Relaxed structures: Cmcm BaPd(010) on I41/amd Mo2N(101)

2 cells of BaPd(010) on 2 of Mo2N(101), with [100] along [010]; the film is strained by −2.6% and −3.2% in the plane and +4.2% along its normal. The learned potential PET-MAD placed the film on the substrate, for up to three pairs of terminations. DFT then relaxed up to 6 Å on each side of the interface, with the rest of the substrate held and the rest of the film rigid, and the same atoms of each slab alone.

The interface (8 Ba, 32 Mo, 16 N and 8 Pd atoms), relaxed in r2SCAN+rVV10:
64
Lattice="4.2552 0 0 0 8.9848 0 0 0 38.4" pbc="T T F"
N 0 0.082 6.52
N 2.128 4.574 6.52
Mo 2.128 0.324 6.724
Mo 0.001 4.817 6.724
Mo 2.131 2.863 7.536
Mo 0.004 7.356 7.536
Mo 0.006 1.319 8.29
Mo 2.133 5.812 8.29
Mo 0.004 4.06 9.157
Mo 2.131 8.553 9.157
N 2.125 3.928 9.307
N 4.252 8.42 9.307
N 4.252 2.241 10.236
N 2.125 6.734 10.236
Mo 2.129 2.125 10.386
Mo 0.001 6.617 10.386
Mo 0.004 0.396 11.225
Mo 2.131 4.888 11.225
Mo 0 3.31 12.056
Mo 2.128 7.802 12.056
N 0 1.47 13.046
Mo 2.128 1.567 12.993
N 2.128 5.962 13.046
Mo 0 6.06 12.993
Mo 2.128 4.122 14.035
N 0 4.22 13.983
Mo 0 8.614 14.035
N 2.128 8.712 13.983
Mo 0 2.379 14.972
Mo 2.128 6.872 14.972
Mo 2.116 0.807 15.784
Mo 0.012 5.3 15.784
Mo 2.126 3.472 16.69
Mo 0.003 7.965 16.689
N 4.246 3.489 16.805
N 2.137 7.981 16.805
N 2.183 1.633 17.749
N 4.2 6.127 17.748
Mo 0.05 1.657 17.828
Mo 2.077 6.149 17.828
Mo 4.147 4.343 18.834
Mo 2.234 8.834 18.835
Mo 2.083 2.828 19.47
Mo 0.043 7.318 19.47
Mo 0.185 0.836 20.396
Mo 1.942 5.327 20.398
N 2.32 1.064 20.555
N 4.061 5.556 20.556
Ba 3.435 3.336 22.46
Ba 2.944 7.831 22.459
Pd 0.852 1.013 23.315
Pd 1.272 5.505 23.309
Pd 1.12 3.263 25.04
Pd 1.003 7.752 25.04
Ba 3.134 1.033 25.815
Ba 3.243 5.526 25.814
Ba 1.06 3.281 28.519
Ba 1.06 7.773 28.519
Pd 3.193 1.038 29.374
Pd 3.193 5.531 29.374
Pd 3.185 3.287 30.982
Pd 3.185 7.779 30.982
Ba 1.062 1.039 31.958
Ba 1.062 5.531 31.958

The strained slab of Cmcm BaPd(010) alone (8 Ba and 8 Pd atoms), relaxed in r2SCAN+rVV10:
16
Lattice="4.2552 0 0 0 8.9848 0 0 0 23.04" pbc="T T F"
Ba 0.192 1.22 6.735
Ba 0.18 5.714 6.737
Pd 2.307 3.466 7.717
Pd 2.309 7.961 7.719
Pd 2.313 1.221 9.329
Pd 2.307 5.713 9.329
Ba 0.184 3.473 10.168
Ba 0.181 7.962 10.171
Ba 2.308 1.219 12.866
Ba 2.308 5.712 12.866
Pd 0.186 3.469 13.721
Pd 0.186 7.962 13.721
Pd 0.178 1.225 15.329
Pd 0.178 5.717 15.329
Ba 2.31 3.47 16.305
Ba 2.31 7.962 16.305

The interface (8 Ba, 32 Mo, 16 N and 8 Pd atoms), relaxed in r2SCAN+rVV10:
64
Lattice="4.2552 0 0 0 8.9848 0 0 0 40.32" pbc="T T F"
N 2.12 1.973 7.44
N 4.248 6.466 7.44
Mo 4.25 1.972 7.665
Mo 2.123 6.464 7.665
N 4.249 0.134 8.316
N 2.121 4.626 8.316
Mo 2.124 0.214 8.482
Mo 4.252 4.707 8.482
Mo 2.13 2.884 9.316
Mo 0.003 7.376 9.316
Mo 4.254 1.282 10.191
Mo 2.127 5.774 10.191
Mo 4.255 4.1 11.12
Mo 2.127 8.593 11.12
N 2.122 3.945 11.214
N 4.249 8.438 11.214
N 4.251 2.214 12.095
N 2.124 6.706 12.095
Mo 2.128 2.106 12.177
Mo 0 6.599 12.177
Mo 0 0.364 13.114
Mo 2.128 4.856 13.114
Mo 0 3.31 13.946
Mo 2.128 7.802 13.946
N 0 1.47 14.935
Mo 2.128 1.567 14.883
N 2.128 5.962 14.935
Mo 0 6.06 14.883
Mo 2.128 4.122 15.925
N 0 4.22 15.872
Mo 0 8.614 15.925
N 2.128 8.712 15.872
Mo 4.253 2.337 16.872
Mo 2.145 6.878 16.86
Mo 4.24 5.371 17.639
Mo 2.113 0.838 17.719
Mo 2.144 3.389 18.6
N 0.051 3.509 18.609
Mo 0.015 8.187 18.566
N 2.134 7.955 18.68
N 0.038 6.322 19.536
Mo 4.131 1.746 19.656
Mo 2.177 6.074 19.726
Mo 0.074 4.441 20.437
Mo 2.152 8.835 20.51
Mo 0.047 7.436 21.195
N 2.627 1.596 21.262
Mo 2.304 3.409 21.525
Pd 2.25 7.694 23.027
Ba 0.234 1.238 23.32
Ba 0.206 5.468 23.734
Pd 2.332 3.407 24.276
Pd 2.349 1.261 26.057
Pd 2.335 5.626 26.192
Ba 0.217 7.956 26.639
Ba 0.211 3.383 26.924
Ba 2.336 1.189 29.533
Ba 2.336 5.681 29.533
Pd 0.214 3.439 30.388
Pd 0.214 7.931 30.388
Pd 0.206 1.194 31.997
Pd 0.206 5.687 31.997
Ba 2.338 3.439 32.972
Ba 2.338 7.932 32.972

The interface (8 Ba, 32 Mo, 16 N and 8 Pd atoms), relaxed in r2SCAN+rVV10:
64
Lattice="4.2552 0 0 0 8.9848 0 0 0 38.4" pbc="T T F"
Mo 2.124 0.096 6.591
Mo 4.251 4.589 6.591
Mo 2.132 3.605 7.573
Mo 0.005 8.097 7.573
N 2.132 1.623 7.8
N 0.005 6.115 7.8
Mo 0.005 2.026 8.249
Mo 2.132 6.519 8.249
N 4.249 0.173 9.246
N 2.122 4.665 9.246
Mo 2.126 0.132 9.297
Mo 4.254 4.624 9.297
Mo 2.128 2.851 10.245
Mo 0.001 7.343 10.245
Mo 0.001 1.339 10.998
Mo 2.129 5.831 10.998
N 2.128 3.947 12.005
Mo 0 4.045 11.952
N 0 8.439 12.005
Mo 2.128 8.537 11.952
N 0 2.204 12.942
N 2.128 6.697 12.942
Mo 2.128 2.106 12.994
Mo 0 6.599 12.994
Mo 0 0.364 13.931
Mo 2.128 4.856 13.931
Mo 0 3.31 14.763
Mo 2.128 7.802 14.763
N 4.25 1.446 15.736
Mo 2.124 1.604 15.696
N 2.134 5.938 15.736
Mo 0.003 6.096 15.696
Mo 2.146 4.106 16.728
N 0.02 4.263 16.666
Mo 4.236 8.598 16.728
N 2.107 8.756 16.665
Mo 4.253 2.435 17.632
Mo 2.129 6.928 17.632
Mo 2.075 0.84 18.532
Mo 0.052 5.333 18.532
Mo 2.152 3.533 19.359
Mo 4.23 8.025 19.36
N 0.025 3.552 19.497
N 2.102 8.044 19.497
Mo 4.057 1.671 20.28
Mo 2.324 6.164 20.28
N 1.992 1.71 20.441
N 0.134 6.202 20.441
Ba 0.815 4.1 22.381
Ba 1.31 8.592 22.381
Pd 3.419 1.766 23.201
Pd 2.961 6.258 23.202
Pd 3.132 4.011 24.951
Pd 3.249 8.504 24.951
Ba 1.114 1.781 25.723
Ba 1.011 6.273 25.723
Ba 3.189 4.024 28.432
Ba 3.189 8.517 28.432
Pd 1.067 1.782 29.287
Pd 1.067 6.274 29.287
Pd 1.059 4.03 30.895
Pd 1.059 8.522 30.895
Ba 3.191 1.783 31.871
Ba 3.191 6.275 31.871

The slab of I41/amd Mo2N(101) alone (32 Mo and 16 N atoms), relaxed in r2SCAN+rVV10:
48
Lattice="4.2552 0 0 0 8.9848 0 0 0 26.88" pbc="T T F"
Mo 2.124 0.096 6.524
Mo 4.251 4.589 6.524
Mo 2.132 3.605 7.506
Mo 0.005 8.097 7.506
N 2.132 1.623 7.733
N 0.005 6.115 7.733
Mo 0.005 2.026 8.181
Mo 2.132 6.519 8.181
Mo 2.126 0.132 9.23
N 4.249 0.173 9.179
Mo 4.254 4.624 9.23
N 2.122 4.665 9.179
Mo 2.128 2.851 10.177
Mo 0.001 7.343 10.177
Mo 0.001 1.339 10.931
Mo 2.129 5.831 10.931
N 2.128 3.947 11.938
Mo 0 4.045 11.885
N 0 8.439 11.938
Mo 2.128 8.537 11.885
Mo 2.128 2.106 12.927
N 0 2.204 12.875
Mo 0 6.599 12.927
N 2.128 6.697 12.875
Mo 0 0.364 13.864
Mo 2.128 4.856 13.864
Mo 0 3.31 14.696
Mo 2.128 7.802 14.696
Mo 2.128 1.612 15.643
Mo 4.254 6.104 15.643
N 0.001 1.441 15.681
N 2.126 5.934 15.681
N 0.002 4.258 16.597
N 2.126 8.751 16.597
Mo 2.128 4.092 16.665
Mo 4.254 8.584 16.664
Mo 4.255 2.427 17.566
Mo 2.128 6.919 17.566
Mo 2.128 0.852 18.474
Mo 0 5.344 18.474
Mo 2.128 3.546 19.326
Mo 4.255 8.038 19.326
N 0 3.585 19.443
N 2.127 8.077 19.443
Mo 0 1.722 20.132
Mo 2.128 6.215 20.132
N 2.127 1.733 20.342
N 4.254 6.226 20.342
